Relaxed surfaces of Ca9As2Se6 (Cmcm)

Miller indices refer to the conventional cell with roughly a = 4.2 Å, b = 13.9 Å, c = 31.6 Å. A slab's termination, or an adsorbate's site, needn't be the most stable one. Unless it was free, the lattice is the bulk crystal's, which may come from another functional.

A (130) slab (16 As, 72 Ca and 48 Se atoms), relaxed in r2SCAN with the first 68 atoms held:
136
Lattice="9.3991 0 0 0 31.6987 0 0 0 29.8116" pbc="T T F"
Ca 2.998 4.407 12
Ca 2.998 11.442 12
As 2.979 21.342 11.983
As 2.979 26.206 11.983
Se 0.122 3.602 12.231
Se 0.122 12.248 12.231
Ca 0.187 21.928 12.289
Ca 0.187 25.62 12.289
Ca 6.661 2.731 12.475
Ca 6.661 13.118 12.475
Se 3.873 1.755 12.784
Se 3.873 14.094 12.784
Se 7.01 23.774 12.788
Ca 4.068 23.774 12.959
Ca 1.045 0.887 13.058
Ca 1.045 14.963 13.058
Se 7.636 0 13.349
Se 7.636 15.849 13.349
Ca 4.827 16.736 13.639
Ca 4.827 30.812 13.639
Ca 1.805 7.925 13.739
Se 8.261 7.925 13.909
Se 2 17.604 13.913
Se 2 29.944 13.913
Ca 8.61 18.581 14.222
Ca 8.61 28.967 14.222
Ca 5.685 6.078 14.409
Ca 5.685 9.771 14.409
Se 5.75 19.451 14.466
Se 5.75 28.097 14.466
As 2.894 5.493 14.714
As 2.894 10.357 14.714
Ca 2.875 20.256 14.697
Ca 2.875 27.292 14.697
Ca 0.207 4.407 15.114
Ca 0.207 11.442 15.114
As 0.188 21.342 15.097
As 0.188 26.206 15.097
Se 6.731 3.602 15.345
Se 6.731 12.248 15.345
Ca 6.795 21.928 15.403
Ca 6.795 25.62 15.403
Ca 3.87 2.731 15.589
Ca 3.87 13.118 15.589
Se 1.082 1.755 15.898
Se 1.082 14.094 15.898
Se 4.219 23.774 15.902
Ca 1.277 23.774 16.073
Ca 7.654 0.887 16.172
Ca 7.654 14.963 16.172
Se 4.845 0 16.463
Se 4.845 15.849 16.463
Ca 2.036 16.736 16.754
Ca 2.036 30.812 16.754
Ca 8.413 7.925 16.853
Se 5.471 7.925 17.024
Se 8.608 17.604 17.027
Se 8.608 29.944 17.027
Ca 5.82 18.581 17.336
Ca 5.82 28.967 17.336
Ca 2.895 6.078 17.523
Ca 2.895 9.771 17.523
Se 2.959 19.451 17.581
Se 2.959 28.097 17.581
As 0.103 5.493 17.829
As 0.103 10.357 17.829
Ca 0.084 20.256 17.812
Ca 0.084 27.292 17.812
Ca 7.202 7.925 7.675
Se 4.192 7.925 7.838
As 8.47 5.474 8.378
Ca 1.859 6.061 8.423
Ca 1.859 9.789 8.423
As 8.47 10.376 8.378
Ca 5.806 4.35 8.979
Ca 5.806 11.5 8.979
Se 2.926 3.56 9.079
Se 2.926 12.289 9.079
Ca 0.056 2.703 9.44
Ca 0.056 13.146 9.44
Se 6.675 1.707 9.64
Se 6.675 14.142 9.64
Ca 3.842 0.869 10.048
Ca 3.842 14.981 10.048
Se 1.037 15.87 10.201
Se 1.037 31.678 10.201
Ca 7.635 16.741 10.614
Ca 7.635 30.807 10.614
Ca 4.544 7.925 10.701
Se 1.594 7.925 10.838
Se 4.799 17.63 10.764
Se 4.799 29.918 10.764
Ca 2.009 18.609 11.18
Ca 2.009 28.939 11.18
Ca 8.457 6.077 11.274
Ca 8.457 9.773 11.274
Se 8.495 19.47 11.319
Se 8.495 28.078 11.319
As 5.683 5.486 11.598
As 5.683 10.364 11.598
Ca 5.625 20.226 11.685
Ca 5.625 27.322 11.685
Ca 6.856 4.376 18.126
Ca 6.856 11.473 18.126
As 6.798 21.335 18.214
As 6.798 26.213 18.214
Se 3.986 3.621 18.492
Se 3.986 12.229 18.492
Ca 4.024 21.926 18.538
Ca 4.024 25.622 18.538
Ca 1.073 2.76 18.632
Ca 1.073 13.089 18.632
Se 7.681 1.781 19.048
Se 7.681 14.069 19.048
Se 1.488 23.774 18.974
Ca 7.936 23.774 19.111
Ca 4.846 0.892 19.198
Ca 4.846 14.958 19.198
Se 2.044 0.02 19.611
Se 2.044 15.829 19.611
Ca 8.639 16.718 19.764
Ca 8.639 30.83 19.764
Se 5.806 17.556 20.171
Se 5.806 29.992 20.171
Ca 3.026 18.553 20.372
Ca 3.026 28.995 20.372
Se 0.156 19.409 20.732
Se 0.156 28.139 20.732
Ca 6.675 20.199 20.833
Ca 6.675 27.349 20.833
As 4.01 21.323 21.434
Ca 1.223 21.91 21.389
Ca 1.223 25.638 21.389
As 4.01 26.225 21.434
Se 8.289 23.774 21.974
Ca 5.279 23.774 22.136

A (001) slab (4 As, 18 Ca and 12 Se atoms), relaxed in r2SCAN with the first 24 atoms held:
34
Lattice="4.1817 0 0 2.0908 6.9999 0 0 0 44.8723" pbc="T T F"
Se 4.182 6.341 11.833
Ca 4.182 1.309 12.703
Se 2.091 3.179 13.68
Ca 4.182 5.102 14.548
Se 0 0 15.435
Ca 2.091 1.898 16.321
Se 4.182 3.821 17.19
Ca 2.091 5.691 18.166
Se 2.091 0.659 19.036
Ca 4.182 2.646 19.842
As 2.091 4.38 20.927
Ca 4.182 6.255 21.513
Se 4.182 0.84 23.359
Ca 2.091 2.917 23.359
Ca 4.182 6.255 25.206
As 2.091 4.38 25.791
Ca 4.182 2.646 26.877
Se 2.091 0.659 27.682
Ca 2.091 5.691 28.553
Se 4.182 3.821 29.529
Ca 2.091 1.898 30.397
Se 0 0 31.284
Ca 4.182 5.102 32.171
Se 2.091 3.179 33.039
Ca 4.182 4.206 7.76
Se 2.091 5.982 7.965
Ca 2.091 0.707 9.321
As 4.182 2.581 9.94
Ca 2.091 4.4 10.997
Ca 4.182 1.311 34.032
Se 4.182 6.339 34.936
Ca 2.091 4.328 35.672
As 4.182 2.662 36.796
Ca 2.091 0.976 37.28
